Relaxed point defects in Bi2Ti4O11 (C2/m)

Each is one defect in a periodic cell, named by the atoms that it adds and removes. Nearby atoms may have rearranged, and its site needn't be the most stable one. Unless it was free, the lattice is the bulk crystal's, which may come from another functional.

N in place of one O atom (Bi10NO54Ti20, charge -1), relaxed in r2SCAN:
85
Lattice="-6.9028 0 7.4618 -7.821 0 -7.4557 -7.3619 -9.4413 0.003" pbc="T T T"
O -12.454 -5.683 -7.081
Ti -6.881 -0.004 -5.865
O -13.911 -7.55 -5.638
O -11.039 -3.73 -5.003
O -15.775 -9.44 -4.781
O -8.427 -3.795 -4.822
O -12.921 -5.663 -4.275
O -5.551 0 -4.227
Ti -12.78 -3.784 -3.963
Ti -12.811 -7.549 -3.95
Ti -17.071 -9.437 -3.51
Ti -9.751 -7.545 -3.496
Ti -9.753 -3.779 -3.493
O -17.004 -7.539 -3.185
O -9.577 -5.678 -3.225
O -9.645 -1.901 -3.189
O -14.13 -7.531 -2.635
O -14.11 -3.791 -2.646
O -6.769 -1.908 -2.641
O -11.502 -7.528 -2.467
O -11.487 -3.926 -2.512
O -4.139 -1.917 -2.47
O -11.493 0 -2.472
O -16.018 -9.44 -1.782
O -8.66 -7.552 -1.784
O -16.027 -5.655 -1.78
O -8.668 -3.783 -1.786
Ti -15.629 -7.545 -1.605
Ti -8.242 -5.667 -1.635
Ti -15.601 -3.769 -1.629
Ti -8.268 -1.891 -1.611
Bi -12.138 -9.436 -1.032
Bi -19.517 -7.678 -1.012
Bi -12.153 -5.619 -1.046
Bi -4.795 -3.819 -1.048
Bi -12.152 -1.765 -1.014
O -10.094 -9.439 -0.392
O -17.43 -7.528 -0.375
O -10.101 -5.661 -0.377
O -10.066 -1.908 -0.377
O -14.715 -7.543 0.004
O -7.36 -5.668 -0.007
O -14.719 -3.773 -0.001
O -7.352 -1.896 -0.002
O -0.058 -0.001 0.027
O -11.991 -7.579 0.382
O -11.996 -3.76 0.379
O -4.628 -1.862 0.379
N -12.037 -0.001 0.368
Bi -9.946 -7.542 1.041
Bi -17.313 -5.683 1.031
Bi -9.951 -3.759 1.025
Bi -2.582 -1.896 1.036
Bi -17.334 -9.44 1.077
Ti -13.828 -7.552 1.632
Ti -6.473 -5.664 1.623
Ti -13.831 -3.782 1.63
Ti -6.464 -1.893 1.624
O -13.407 -5.668 1.777
O -6.048 -3.775 1.772
O -13.449 -1.893 1.821
O -6.06 0 1.801
O -10.582 -9.439 2.472
O -17.949 -7.541 2.478
O -10.578 -5.708 2.458
O -10.583 -1.897 2.475
O -15.32 -7.555 2.649
O -7.969 -5.646 2.635
O -7.956 -1.887 2.644
O -12.466 -7.552 3.221
O -12.46 -3.777 3.184
O -5.103 -1.888 3.216
Ti -12.319 -5.663 3.498
Ti -12.347 -1.896 3.513
Ti -4.97 -0.003 3.489
Ti -9.291 -5.654 3.969
Ti -9.288 -1.89 3.962
O -9.114 -3.764 4.235
O -9.164 -0.001 4.261
O -13.652 -5.647 4.812
O -11.027 -5.517 4.949
O -6.268 0 4.864
O -8.201 -1.887 5.678
Ti -15.166 -9.439 5.842
O -9.643 -3.778 7.082

N in place of one O atom (Bi10NO54Ti20, charge +1), loosely relaxed in r2SCAN:
85
Lattice="-6.9028 0 7.4618 -7.821 0 -7.4557 -7.3619 -9.4413 0.003" pbc="T T T"
O -12.441 -5.585 -7.042
Bi -10.42 -2.092 -6.354
Ti -6.845 -0.002 -5.879
O -13.864 -7.553 -5.681
O -11.069 -3.761 -4.992
O -8.476 -3.726 -4.84
O -8.339 -0.001 -4.763
O -5.514 0 -4.305
O -12.951 -5.671 -4.218
Ti -12.827 -3.786 -3.97
Ti -12.801 -7.566 -3.937
Ti -17.02 -9.439 -3.569
Ti -9.74 -7.56 -3.502
Ti -9.753 -3.775 -3.458
O -17.03 -7.568 -3.188
O -9.624 -5.68 -3.197
O -9.665 -1.877 -3.192
O -6.78 -1.803 -2.651
O -14.142 -7.638 -2.649
O -14.113 -3.748 -2.635
O -11.495 -7.647 -2.474
O -11.502 -3.779 -2.476
O -4.131 -1.802 -2.479
N -11.823 0 -2.348
O -8.586 -7.579 -1.817
O -16.012 -5.666 -1.816
O -8.651 -3.775 -1.815
O -8.748 0.001 -1.742
Ti -15.641 -7.564 -1.627
Ti -8.245 -5.669 -1.615
Ti -15.605 -3.773 -1.612
Ti -8.279 -1.876 -1.628
Bi -19.562 -7.538 -1.062
Bi -12.199 -1.906 -1.065
Bi -12.145 -5.621 -1.036
Bi -4.776 -3.825 -1.035
Bi -4.843 -0.001 -1.017
O -10.064 -5.671 -0.398
O -2.753 -0.001 -0.393
O -17.469 -7.537 -0.345
O -10.106 -1.902 -0.347
O -14.724 -7.505 -0.031
O -7.353 -5.666 -0.002
O -14.716 -3.772 -0.001
O -7.359 -1.935 -0.033
O -0.019 -0.003 -0.004
O -11.984 -7.504 0.373
O -11.976 -3.855 0.417
O -4.627 -1.943 0.369
O -12.025 -0.002 0.4
Bi -9.964 -0.003 1.027
Bi -9.948 -7.355 1.111
Bi -17.303 -5.755 1.08
Bi -9.933 -3.679 1.08
Ti -13.851 -7.529 1.599
Ti -6.49 -5.685 1.639
Ti -13.851 -3.757 1.641
Ti -6.488 -1.915 1.597
O -13.424 -9.44 1.657
O -13.476 -5.647 1.813
O -6.125 -3.794 1.822
O -13.404 -1.89 1.778
O -17.947 -7.509 2.475
O -10.611 -5.681 2.464
O -10.585 -1.929 2.471
O -3.148 0.001 2.465
O -15.352 -7.582 2.608
O -8.018 -5.723 2.618
O -7.988 -1.85 2.606
O -12.501 -7.552 3.142
O -5.129 -1.888 3.132
O -12.494 -3.767 3.239
Ti -4.873 -0.003 3.251
Ti -12.372 -5.66 3.484
Ti -12.34 -1.878 3.524
Ti -9.297 -5.662 3.998
Ti -9.279 -1.879 3.958
O -9.163 -3.765 4.251
O -9.079 0 4.261
O -13.657 -5.687 4.82
O -11.046 -5.665 4.98
O -5.507 -0.006 5.049
O -8.127 -1.862 5.637
Ti -8.112 0 6.063
O -9.6 -3.769 7.056

N in place of one O atom (Bi10NO54Ti20, charge +3, atomic moments summing to 1.5 μB), loosely relaxed in r2SCAN:
85
Lattice="-6.9028 0 7.4618 -7.821 0 -7.4557 -7.3619 -9.4413 0.003" pbc="T T T"
O -12.443 -5.576 -7.062
Ti -7.039 -0.038 -5.754
O -13.82 -7.606 -5.742
O -11.103 -3.722 -4.938
O -8.541 -0.027 -4.866
O -8.542 -3.734 -4.815
O -12.917 -5.693 -4.27
O -5.576 -0.027 -4.291
Ti -12.712 -7.606 -4.07
Ti -12.853 -3.798 -4.028
Ti -17.206 -9.422 -3.392
Ti -9.689 -7.527 -3.422
Ti -9.838 -3.724 -3.374
O -16.857 -7.549 -3.241
O -9.621 -5.634 -3.182
O -9.61 -1.863 -3.136
O -13.991 -7.588 -2.626
O -6.621 -1.88 -2.579
O -18.876 -9.194 -2.538
O -11.435 -7.601 -2.515
O -14.093 -3.746 -2.543
O -4.088 -1.813 -2.462
O -11.566 -3.769 -2.442
O -8.626 -7.542 -1.785
O -15.916 -5.676 -1.831
O -8.692 -0.001 -1.761
Ti -15.518 -7.561 -1.713
O -8.728 -3.724 -1.7
Ti -8.125 -1.86 -1.706
Ti -8.267 -5.63 -1.587
Ti -15.765 -3.812 -1.593
Bi -12.109 -5.822 -1.162
Bi -12.961 -2.421 -1.103
Bi -4.782 -0.113 -1.133
Bi -19.389 -7.501 -1.037
Bi -4.731 -3.756 -1.034
O -10.079 -9.414 -0.352
O -10.088 -5.754 -0.383
O -17.339 -7.429 -0.324
O -10.916 -1.352 -0.222
O -14.757 -7.777 0.018
O -7.349 -5.658 -0.004
O -14.681 -3.563 -0.01
O -7.494 -1.787 0.037
O -14.608 -0.107 -0.024
O -12.086 -3.889 0.319
O -4.643 -1.922 0.349
N -11.399 -0.336 0.333
O -12.045 -7.534 0.37
Bi -9.99 -7.599 1.038
Bi -16.529 -8.913 1.118
Bi -10.056 -3.873 1.062
Bi -2.578 -1.793 1.126
Bi -17.328 -5.514 1.179
Ti -13.687 -7.525 1.595
Ti -6.448 -5.698 1.593
Ti -6.486 -1.888 1.601
Ti -13.922 -3.777 1.733
O -13.529 -5.659 1.83
O -6.088 -3.786 1.787
O -13.389 -1.895 1.775
O -6.084 -0.013 1.801
O -17.879 -7.559 2.451
O -15.362 -7.599 2.542
O -10.589 -5.5 2.469
O -10.557 -2.112 2.538
O -3.26 -0.083 2.46
O -7.965 -5.654 2.605
O -7.937 -1.915 2.671
O -12.436 -7.53 3.114
O -12.568 -3.785 3.238
O -5.148 -1.896 3.24
Ti -12.222 -1.912 3.398
Ti -12.373 -5.668 3.536
Ti -5.009 -0.025 3.503
Ti -9.241 -5.671 3.934
Ti -9.249 -1.861 3.959
O -16.474 -9.431 4.231
O -9.186 -3.8 4.346
O -13.675 -9.409 4.805
O -13.663 -5.66 4.842
O -11.026 -5.83 4.981
O -8.166 -1.878 5.66
Ti -7.776 -0.001 5.858
O -9.575 -3.805 7.092

N in place of one O atom (Bi10NO54Ti20, atomic moments summing to 0.7 μB), loosely relaxed in r2SCAN:
85
Lattice="-6.9028 0 7.4618 -7.821 0 -7.4557 -7.3619 -9.4413 0.003" pbc="T T T"
O -12.451 -5.651 -7.103
Ti -14.309 -9.424 -5.843
O -13.894 -7.558 -5.658
O -11.025 -3.762 -5.01
O -8.404 -3.742 -4.822
O -8.431 -0.058 -4.769
O -12.901 -5.675 -4.293
O -12.93 -9.437 -4.212
Ti -12.791 -7.556 -3.957
Ti -12.783 -3.798 -3.968
Ti -9.745 -7.552 -3.49
Ti -9.729 -3.781 -3.502
Ti -9.732 -0.003 -3.48
O -16.961 -7.558 -3.201
O -9.566 -5.681 -3.241
O -9.678 -1.907 -3.154
O -14.121 -3.813 -2.657
O -14.108 -7.528 -2.631
O -6.766 -1.92 -2.65
O -11.491 -7.565 -2.469
O -11.484 -3.925 -2.515
O -4.14 -1.882 -2.467
O -18.861 -9.404 -2.445
O -8.66 -7.561 -1.789
O -16.034 -5.67 -1.771
O -8.646 -3.796 -1.799
O -8.648 -0.007 -1.773
Ti -15.606 -7.552 -1.617
Ti -8.24 -5.674 -1.638
Ti -15.613 -3.783 -1.628
Ti -8.259 -1.9 -1.608
Bi -12.157 -5.577 -1.053
Bi -12.087 -1.755 -1.115
Bi -12.15 -9.36 -1.046
Bi -4.772 -3.651 -1.033
O -10.105 -9.425 -0.381
O -17.46 -7.545 -0.366
O -10.095 -5.658 -0.381
O -10.044 -1.91 -0.371
O -14.722 -7.574 0.009
O -7.358 -5.695 -0.004
O -14.717 -3.797 -0.005
O -7.337 -1.916 -0.001
O -0.074 -0.003 0.032
O -11.997 -7.565 0.39
O -11.998 -3.772 0.37
O -4.62 -1.871 0.378
N -12.025 -0.118 0.464
Bi -9.942 -7.516 1.022
Bi -9.955 -3.719 1.045
Bi -17.263 -9.379 1.058
Bi -17.308 -5.606 1.057
Bi -2.559 -1.838 1.051
Ti -13.828 -7.563 1.631
Ti -6.452 -5.67 1.604
Ti -13.814 -3.756 1.607
Ti -6.461 -1.909 1.63
O -13.432 -5.665 1.798
O -6.034 -3.784 1.761
O -13.402 -1.875 1.781
O -6.062 -0.017 1.805
O -17.935 -7.563 2.47
O -10.582 -5.685 2.489
O -10.573 -1.879 2.474
O -3.221 -0.021 2.479
O -15.32 -7.577 2.644
O -7.947 -5.65 2.643
O -7.955 -1.935 2.65
O -12.467 -7.562 3.208
O -12.446 -3.778 3.197
O -5.091 -1.901 3.218
Ti -12.349 -5.657 3.455
Ti -12.342 -1.875 3.507
Ti -4.971 -0.006 3.482
Ti -9.258 -5.673 3.944
Ti -9.286 -1.897 3.966
O -9.143 -0.014 4.249
O -9.191 -3.792 4.274
O -13.621 -5.697 4.838
O -6.27 -0.026 4.854
O -11.035 -5.721 5.004
O -8.198 -1.896 5.671
Ti -7.794 -0.004 5.828
Bi -11.654 -7.376 6.32
O -9.627 -3.757 7.094

N in place of one O atom (Bi10NO54Ti20, charge +2, atomic moments summing to 0.8 μB), loosely relaxed in r2SCAN:
85
Lattice="-6.9028 0 7.4618 -7.821 0 -7.4557 -7.3619 -9.4413 0.003" pbc="T T T"
O -12.415 -5.575 -7.012
Bi -10.367 -2.089 -6.345
Ti -6.747 -0.001 -5.955
O -13.798 -7.548 -5.74
O -11.065 -3.778 -4.978
O -15.637 -9.435 -4.86
O -8.49 -3.665 -4.835
O -12.854 -9.44 -4.312
O -12.978 -5.666 -4.198
Ti -12.816 -3.785 -3.958
Ti -12.806 -7.568 -3.935
Ti -16.842 -9.439 -3.592
Ti -9.75 -7.548 -3.483
Ti -9.764 -3.76 -3.431
O -9.61 -5.662 -3.211
O -17.07 -7.599 -3.144
O -9.698 -1.845 -3.147
O -14.171 -7.639 -2.684
O -6.809 -1.801 -2.688
O -14.096 -3.701 -2.614
O -11.507 -7.572 -2.459
O -4.143 -1.875 -2.466
O -11.501 -3.777 -2.449
O -8.643 -7.565 -1.794
O -15.997 -5.66 -1.819
O -8.635 -3.781 -1.819
O -8.704 0.001 -1.726
Ti -15.631 -7.552 -1.596
Ti -8.235 -5.674 -1.612
Ti -15.596 -3.769 -1.61
Ti -8.27 -1.89 -1.603
Bi -12.141 -9.439 -0.951
Bi -12.116 -5.706 -1.031
Bi -4.758 -3.74 -1.035
Bi -19.559 -7.363 -0.886
Bi -12.201 -2.08 -0.896
O -10.042 -5.673 -0.367
O -17.45 -7.515 -0.324
O -10.089 -1.92 -0.326
O -2.685 -0.003 -0.345
O -14.624 -0.003 -0.078
O -14.689 -7.447 -0.034
O -7.323 -5.701 -0.002
O -14.692 -3.735 0.003
O -7.323 -1.99 -0.04
O -11.953 -7.522 0.389
O -11.957 -3.861 0.444
O -4.592 -1.924 0.389
O -11.938 -0.002 0.376
Bi -9.908 -7.347 1.119
Bi -17.26 -5.726 1.132
Bi -9.9 -3.72 1.132
Bi -9.917 -0.007 1.068
Ti -13.863 -7.514 1.622
Ti -6.503 -1.929 1.616
O -6.108 0.001 1.616
Ti -6.501 -5.68 1.665
Ti -13.863 -3.764 1.668
O -13.346 -1.893 1.722
O -13.491 -5.637 1.832
O -6.137 -3.803 1.837
O -17.941 -7.502 2.484
O -10.607 -5.658 2.479
O -10.581 -1.93 2.475
O -15.36 -7.584 2.614
O -8.034 -5.789 2.619
O -8.004 -1.848 2.604
O -3.133 -0.001 2.632
O -12.472 -7.549 3.108
O -5.115 -1.889 3.107
Ti -4.917 -0.002 3.186
O -12.518 -3.771 3.257
Ti -12.36 -5.659 3.499
Ti -12.345 -1.876 3.525
Ti -9.305 -5.678 4.029
Ti -9.288 -1.888 3.976
O -9.147 -3.781 4.234
O -9.142 0.001 4.276
O -13.591 -9.439 4.756
O -13.642 -5.744 4.838
O -11.043 -5.661 5.008
N -12.309 -9.437 5.166
O -8.181 -1.879 5.656
Ti -8.013 0 5.995
O -9.584 -3.765 7.087

Ca in place of one Ti atom (Bi10CaO55Ti19, charge -2), loosely relaxed in r2SCAN:
85
Lattice="-6.9028 0 7.4618 -7.821 0 -7.4557 -7.3619 -9.4413 0.003" pbc="T T T"
O -12.434 -5.617 -7.031
Ti -6.856 -0.004 -5.982
O -13.825 -7.544 -5.734
O -8.517 0 -5.448
O -11.062 -7.412 -4.946
O -11.067 -3.868 -4.925
O -8.461 -3.823 -4.817
O -5.57 -0.001 -4.352
O -13.048 -5.684 -4.131
Ti -12.793 -7.574 -3.974
Ti -12.808 -3.787 -3.934
Ca -16.997 -9.44 -3.535
Ti -9.789 -7.573 -3.517
Ti -9.763 -3.831 -3.432
O -9.621 -5.721 -3.124
O -9.577 -2.063 -3.058
O -16.946 -7.378 -3.049
O -14.183 -7.735 -2.672
O -6.816 -1.705 -2.67
O -14.111 -3.635 -2.603
O -11.551 -7.626 -2.46
O -4.185 -1.823 -2.463
O -11.513 -3.819 -2.427
O -11.715 -0.005 -2.443
O -15.918 -5.58 -1.757
O -8.56 -3.858 -1.759
O -8.715 -7.598 -1.725
Ti -15.609 -7.48 -1.598
Ti -8.251 -5.733 -1.594
Ti -15.614 -3.702 -1.587
Ti -8.245 -1.953 -1.6
O -8.662 0 -1.336
Bi -19.518 -7.561 -0.968
Bi -12.144 -5.641 -0.989
Bi -4.78 -3.806 -0.997
Bi -12.159 -1.888 -0.97
Bi -4.823 -0.003 -1.039
O -10.096 -5.66 -0.357
O -2.708 -0.002 -0.366
O -21.649 -9.44 -0.339
O -17.437 -7.469 -0.331
O -10.076 -1.973 -0.334
O -14.693 -7.344 0.023
O -7.346 -5.713 0.027
O -14.708 -3.724 0.033
O -7.331 -2.1 0.02
O -11.798 -0.002 0.327
O -11.999 -7.543 0.363
O -11.974 -3.828 0.43
O -4.64 -1.903 0.362
Bi -9.679 -0.001 0.757
Bi -9.965 -7.652 1.073
Bi -17.264 -5.599 1.098
Bi -9.9 -3.84 1.094
Bi -2.608 -1.789 1.076
Ti -13.832 -7.549 1.637
Ti -6.467 -1.898 1.631
O -6.155 -0.001 1.65
Ti -6.491 -5.667 1.659
Ti -13.854 -3.781 1.668
O -13.368 -1.901 1.726
O -13.404 -5.646 1.825
O -6.044 -3.8 1.825
O -10.759 -9.438 2.265
O -10.607 -5.576 2.53
O -10.602 -2.025 2.512
O -8.002 -5.629 2.637
O -7.974 -1.903 2.646
O -15.338 -7.539 2.651
O -12.432 -7.546 3.157
O -5.071 -1.895 3.153
O -12.587 -3.757 3.324
Ti -12.346 -5.664 3.522
Ti -12.33 -1.875 3.486
Ti -4.965 -0.005 3.476
Ti -9.326 -1.867 3.941
Ti -9.304 -5.61 4.022
O -9.226 -0.001 4.226
O -9.157 -3.723 4.333
O -13.887 -9.434 4.477
O -13.654 -5.8 4.852
O -11.055 -5.621 5.03
O -8.25 -1.838 5.728
Ti -15.106 -9.438 5.767
O -9.636 -3.778 7.101

Ca in place of one Ti atom (Bi10CaO55Ti19), loosely relaxed in r2SCAN:
85
Lattice="-6.9028 0 7.4618 -7.821 0 -7.4557 -7.3619 -9.4413 0.003" pbc="T T T"
O -12.451 -5.51 -6.975
Ti -6.757 -0.019 -6.117
O -13.75 -7.545 -5.802
O -15.791 -9.28 -5.585
O -11.103 -7.363 -4.928
O -11.101 -3.813 -4.892
O -8.521 -3.557 -4.765
O -5.508 -0.007 -4.43
O -13.129 -5.723 -4.098
Ti -12.888 -7.614 -3.941
Ti -12.834 -3.837 -3.939
Ca -9.034 -0.181 -3.569
Ti -9.836 -7.554 -3.525
Ti -9.777 -3.782 -3.391
O -9.571 -5.707 -3.178
O -17.342 -7.669 -3.09
O -14.46 -7.892 -2.852
O -9.985 -2.013 -2.758
O -7.092 -1.571 -2.811
O -18.495 -8.481 -2.656
O -11.62 -7.664 -2.466
O -14.072 -3.682 -2.525
O -4.252 -1.785 -2.466
O -11.524 -4.027 -2.421
O -15.988 -5.685 -1.884
O -8.668 -7.639 -1.795
O -8.509 -3.837 -1.815
Ti -8.278 -5.759 -1.573
Ti -15.631 -3.75 -1.629
Ti -15.64 -7.549 -1.476
Ti -8.258 -1.991 -1.414
Bi -11.837 -2.074 -1.169
O -8.693 0 -1.166
Bi -19.553 -7.396 -0.957
Bi -12.182 -9.432 -0.906
Bi -12.138 -5.708 -0.922
Bi -4.813 -3.744 -0.932
O -10.066 -5.674 -0.373
O -14.386 -0.165 -0.364
O -2.692 -0.04 -0.37
O -17.421 -7.377 -0.28
O -9.909 -2.043 -0.166
O -14.513 -7.327 -0.103
O -7.095 -2.124 -0.047
O -7.387 -5.712 0.063
O -14.822 -3.773 0.05
O -11.819 -0.041 0.142
O -11.929 -7.593 0.424
O -11.974 -3.767 0.374
O -4.569 -1.943 0.449
Bi -17.179 -9.396 0.868
Bi -2.493 -1.858 1.021
Bi -9.833 -7.728 1.082
Bi -17.29 -5.581 1.15
Bi -9.92 -3.866 1.209
Ti -13.932 -3.707 1.649
O -13.422 -9.435 1.724
Ti -13.841 -7.478 1.654
Ti -6.567 -5.742 1.709
Ti -6.461 -1.94 1.73
O -13.5 -5.581 1.833
O -13.413 -1.89 1.752
O -6.193 -3.838 1.937
O -3.201 -0.087 2.358
O -15.404 -7.562 2.532
O -10.682 -2.087 2.535
O -8.061 -1.862 2.531
O -10.691 -5.553 2.566
O -8.093 -5.957 2.689
O -12.489 -7.491 3.059
Ti -12.224 -9.363 3.248
O -5.111 -1.898 3.2
O -12.684 -3.735 3.381
Ti -12.411 -5.595 3.537
Ti -12.447 -1.844 3.544
Ti -9.403 -1.843 3.922
Ti -9.39 -5.61 4.035
O -9.15 0 4.133
O -9.16 -3.78 4.21
O -13.431 -9.379 4.664
O -13.639 -5.852 4.909
O -11.078 -5.638 5.057
O -8.209 -1.872 5.57
Ti -7.6 -0.031 5.641
O -9.622 -3.764 7.032

Ca in place of one Ti atom (Bi10CaO55Ti19, charge +2), loosely relaxed in r2SCAN:
85
Lattice="-6.9028 0 7.4618 -7.821 0 -7.4557 -7.3619 -9.4413 0.003" pbc="T T T"
O -12.399 -5.552 -7.089
O -8.865 -0.734 -6.236
Ca -14.192 -9.417 -5.737
O -13.743 -7.343 -5.598
O -10.98 -3.468 -5
O -8.385 -3.862 -4.78
O -12.746 -5.544 -4.151
O -12.727 -9.4 -4
Ti -12.695 -7.468 -4.001
Ti -12.783 -3.693 -3.878
Ti -9.687 -7.477 -3.524
Ti -9.656 -3.715 -3.479
O -16.783 -7.675 -3.386
O -9.389 -1.771 -3.301
Ti -10.008 -0.002 -3.239
O -9.639 -5.606 -3.149
O -14.041 -7.514 -2.594
O -14.102 -3.777 -2.583
O -11.435 -3.634 -2.466
O -6.641 -1.776 -2.529
O -18.946 -9.388 -2.385
O -11.428 -7.501 -2.443
O -4.063 -1.87 -2.429
O -16.052 -5.677 -1.757
O -8.572 -3.746 -1.824
O -8.711 -7.553 -1.711
O -16.146 -9.411 -1.601
Ti -15.553 -7.529 -1.636
Ti -8.235 -5.664 -1.585
Ti -15.619 -3.773 -1.583
Ti -8.184 -1.866 -1.637
Bi -12.234 -9.423 -1.382
Bi -4.702 -3.727 -1.207
Bi -12.107 -5.682 -1.139
Bi -19.586 -7.41 -0.917
Bi -12.241 -1.992 -0.886
O -2.864 -0.106 -0.45
O -10.07 -5.67 -0.356
O -10.125 -1.957 -0.405
O -17.482 -7.488 -0.35
O -14.777 -7.516 0.04
O -7.353 -5.594 0.043
O -14.708 -3.817 0.025
O -15.037 -0.508 0.032
O -7.487 -1.845 0.065
O -12.075 -7.509 0.312
O -4.866 -1.874 0.277
O -11.911 -0.032 0.321
O -11.97 -3.825 0.415
Bi -9.85 -0.051 0.818
Bi -10.081 -7.482 1.041
Bi -17.255 -5.736 1.036
Bi -9.886 -3.756 1.042
Bi -2.931 -1.814 1.065
Ti -13.782 -7.54 1.595
Ti -6.411 -5.544 1.637
Ti -13.812 -3.845 1.629
Ti -6.504 -1.877 1.62
O -5.984 -3.711 1.84
O -13.542 -9.429 1.894
O -13.344 -5.677 1.864
O -13.286 -2.071 1.911
O -17.867 -7.424 2.468
O -10.54 -5.697 2.476
O -10.574 -1.969 2.457
O -3.191 -0.161 2.515
O -7.992 -2.016 2.644
O -15.247 -7.444 2.704
O -7.895 -5.557 2.707
O -12.343 -7.609 3.131
O -5.179 -1.818 3.249
O -12.372 -3.845 3.491
Ti -12.255 -1.936 3.465
Ti -12.529 -9.424 3.603
Ti -12.308 -5.717 3.556
Ti -9.239 -5.694 3.941
Ti -9.276 -1.952 3.931
O -16.534 -9.432 4.222
O -9.287 -3.837 4.346
O -13.629 -5.834 4.886
O -13.695 -9.334 5.009
O -10.992 -5.873 5.018
O -8.15 -1.924 5.517
Ti -8.022 -0.018 5.764
O -9.596 -3.538 7.145

Ca in place of one Ti atom (Bi10CaO55Ti19, charge +1, atomic moments summing to 0.9 μB), loosely relaxed in r2SCAN:
85
Lattice="-6.9028 0 7.4618 -7.821 0 -7.4557 -7.3619 -9.4413 0.003" pbc="T T T"
O -12.434 -5.58 -7.035
O -8.827 -0.017 -6.304
Ca -6.678 -0.002 -5.767
O -13.749 -7.361 -5.566
O -11.015 -7.37 -4.969
O -11.034 -3.766 -4.963
O -8.424 -3.836 -4.802
O -12.677 -9.44 -3.985
Ti -12.705 -7.486 -3.965
O -12.908 -5.583 -4.008
Ti -12.78 -3.723 -3.899
Ti -9.73 -7.468 -3.556
Ti -9.715 -3.738 -3.501
O -16.806 -7.667 -3.315
O -9.439 -1.775 -3.325
Ti -17.408 -9.44 -3.25
O -9.647 -5.609 -3.156
O -14.052 -7.651 -2.562
O -14.091 -3.623 -2.559
O -6.686 -1.785 -2.556
O -11.442 -7.514 -2.415
O -11.45 -3.604 -2.438
O -4.079 -1.93 -2.418
O -11.615 -0.009 -2.388
O -8.701 -7.543 -1.786
O -15.954 -5.681 -1.821
O -8.595 -3.756 -1.826
Ti -15.571 -7.541 -1.639
Ti -8.255 -5.67 -1.593
Ti -15.617 -3.765 -1.595
Ti -8.211 -1.897 -1.639
O -8.83 0.001 -1.549
Bi -4.871 -0.005 -1.345
Bi -12.124 -5.716 -1.119
Bi -4.765 -3.735 -1.122
Bi -19.575 -7.405 -0.897
Bi -12.211 -2.035 -0.91
O -2.868 -0.002 -0.475
O -17.476 -7.45 -0.382
O -10.087 -5.683 -0.38
O -10.111 -1.993 -0.392
O -7.37 -5.624 0.041
O -14.729 -3.819 0.04
O -0.258 -0.007 -0.004
O -14.81 -7.554 0.053
O -7.454 -1.883 0.052
O -12.121 -7.521 0.318
O -4.768 -1.916 0.309
O -11.838 -0.005 0.28
O -11.977 -3.857 0.426
Bi -9.768 -0.003 0.713
Bi -10.103 -7.582 1.04
Bi -17.244 -5.612 1.049
Bi -2.751 -1.855 1.037
Bi -9.887 -3.822 1.05
Ti -13.807 -7.548 1.595
Ti -6.452 -5.587 1.648
Ti -13.817 -3.858 1.647
Ti -6.448 -1.892 1.593
O -6.131 0.001 1.839
O -13.382 -5.693 1.868
O -6.021 -3.749 1.86
O -13.308 -2.085 1.912
O -10.541 -9.438 2.536
O -10.573 -5.682 2.499
O -10.561 -2.057 2.486
O -15.275 -7.49 2.697
O -7.958 -5.62 2.663
O -7.915 -1.948 2.693
O -12.408 -7.602 3.168
O -5.046 -1.838 3.157
O -12.437 -3.859 3.456
Ti -12.252 -1.958 3.499
Ti -5.136 0 3.546
Ti -12.317 -5.721 3.566
Ti -9.275 -1.963 3.899
Ti -9.254 -5.697 3.958
O -16.585 -9.44 4.174
O -9.183 -3.83 4.298
O -13.632 -5.81 4.903
O -6.378 0 4.899
O -10.991 -5.836 5.028
Ti -15.415 -9.44 5.661
O -8.24 -1.894 5.667
O -9.629 -3.748 7.079
